Relaxed surfaces of Ga3Se2S (C2/m)

Miller indices refer to the conventional cell with roughly a = 18.2 Å, b = 3.7 Å, c = 8.5 Å, beta = 103.0°. A slab's termination, or an adsorbate's site, needn't be the most stable one. Unless it was free, the lattice is the bulk crystal's, which may come from another functional.

A (20-1) slab (12 Ga, 4 S and 8 Se atoms), relaxed in r2SCAN+rVV10:
24
Lattice="3.6925 0 0 1.8463 11.0012 0 0 0 25.9954" pbc="T T F"
S 3.693 10.17 6.964
Se 1.846 6.835 7.613
Se 3.693 2.475 7.703
Ga 1.846 9.24 8.09
Ga 1.846 1.012 8.384
Ga 3.693 6.253 9.135
Ga 3.693 3.907 9.748
Ga 1.846 9.144 10.503
Ga 1.846 0.913 10.795
Se 3.693 7.682 11.187
Se 1.846 3.318 11.264
S 1.846 10.986 11.92
S 3.693 5.092 14.076
Se 1.846 1.76 14.732
Se 1.846 8.396 14.808
Ga 1.846 4.165 15.201
Ga 3.693 6.935 15.493
Ga 3.693 1.171 16.247
Ga 1.846 9.826 16.86
Ga 1.846 4.066 17.612
Ga 3.693 6.839 17.905
Se 3.693 2.603 18.292
Se 3.693 9.243 18.382
S 1.846 5.909 19.031
